Relaxed structures from a DFT study of the reaction O2* → 2 O* on Al-terminated RuAl(100) precovered with 16.7 O per nm²

They can include metastable forms and reference structures, such as a clean host or a free molecule. Learned potentials proposed many of the starting structures, and made any amorphous part.

A slab (Al48O18Ru36), relaxed in rev-vdW-DF2 with the first 48 atoms held:
102
Lattice="10.7907 0 0 -4.1503 9.9606 0 0 0 25" pbc="T T F"
Al 0 0 6
Al 4.15 0.83 6
Al 8.3 1.66 6
Al 1.66 2.49 6
Al 5.81 3.32 6
Al -0.83 4.15 6
Al 3.32 4.98 6
Al 7.471 5.81 6
Al 0.83 6.64 6
Al 4.98 7.471 6
Al -1.66 8.3 6
Al 2.49 9.131 6
Ru 2.075 0.415 7.496
Ru 6.225 1.245 7.496
Ru -0.415 2.075 7.496
Ru 3.735 2.905 7.496
Ru 7.886 3.735 7.496
Ru 1.245 4.565 7.496
Ru 5.395 5.395 7.496
Ru -1.245 6.225 7.496
Ru 2.905 7.056 7.496
Ru 7.055 7.886 7.496
Ru 0.415 8.716 7.496
Ru 4.565 9.546 7.496
Al 0 0 8.993
Al 4.15 0.83 8.993
Al 8.3 1.66 8.993
Al 1.66 2.49 8.993
Al 5.81 3.32 8.993
Al -0.83 4.15 8.993
Al 3.32 4.98 8.993
Al 7.471 5.81 8.993
Al 0.83 6.64 8.993
Al 4.98 7.471 8.993
Al -1.66 8.3 8.993
Al 2.49 9.131 8.993
Ru 2.075 0.415 10.489
Ru 6.225 1.245 10.489
Ru -0.415 2.075 10.489
Ru 3.735 2.905 10.489
Ru 7.886 3.735 10.489
Ru 1.245 4.565 10.489
Ru 5.395 5.395 10.489
Ru -1.245 6.225 10.489
Ru 2.905 7.056 10.489
Ru 7.055 7.886 10.489
Ru 0.415 8.716 10.489
Ru 4.565 9.546 10.489
Al 4.157 0.799 11.927
Al 5.79 3.313 11.929
Al -0.82 4.17 11.886
Al 7.454 5.821 11.947
Al 0.871 6.705 11.912
Al 5.039 7.486 11.911
Al -1.692 8.291 11.942
Al 10.733 0.001 11.982
Al 8.302 1.628 11.979
Al 1.654 2.56 11.963
Al 3.317 4.843 11.988
Al 2.453 9.163 12.008
Ru 3.112 6.924 13.314
Ru 2.022 0.443 13.362
Ru 6.238 1.328 13.421
Ru -0.402 2.161 13.42
Ru 3.763 2.736 13.428
Ru 7.9 3.773 13.421
Ru 1.182 4.692 13.387
Ru -1.141 6.183 13.389
Ru 5.393 5.33 13.505
Ru 6.977 7.876 13.458
Ru 4.542 9.502 13.474
Ru 0.173 8.84 13.587
O 1.901 7.971 14.565
O 9.298 3.225 14.874
O -2.481 6.698 14.893
O 0.842 1.315 15.016
O 6.647 4.399 15.037
O 4.124 6.197 14.978
Al -1.967 8.454 15.043
O 0.072 5.809 15.098
Al 2.035 2.635 15.23
Al 8.085 1.814 15.295
Al 10.211 0.23 15.547
Al 4.863 0.523 15.49
O 3.684 1.898 15.608
Al 5.16 3.337 15.578
Al 5.568 7.326 15.627
O 6.262 1.823 15.72
O 7.062 8.719 15.652
Al 0.622 7.391 15.766
O 4.46 8.723 15.829
Al -0.456 4.322 15.989
Al 2.791 8.375 16.148
Al 2.893 5.213 16.153
Al 7.621 5.533 16.182
O 1.342 3.913 16.29
O 9.172 1.226 16.515
O 1.269 9.185 16.615
O 4.166 4.204 16.703
O 2.145 6.747 16.725
O 6.315 6.402 16.861
O -1.788 4.839 16.952
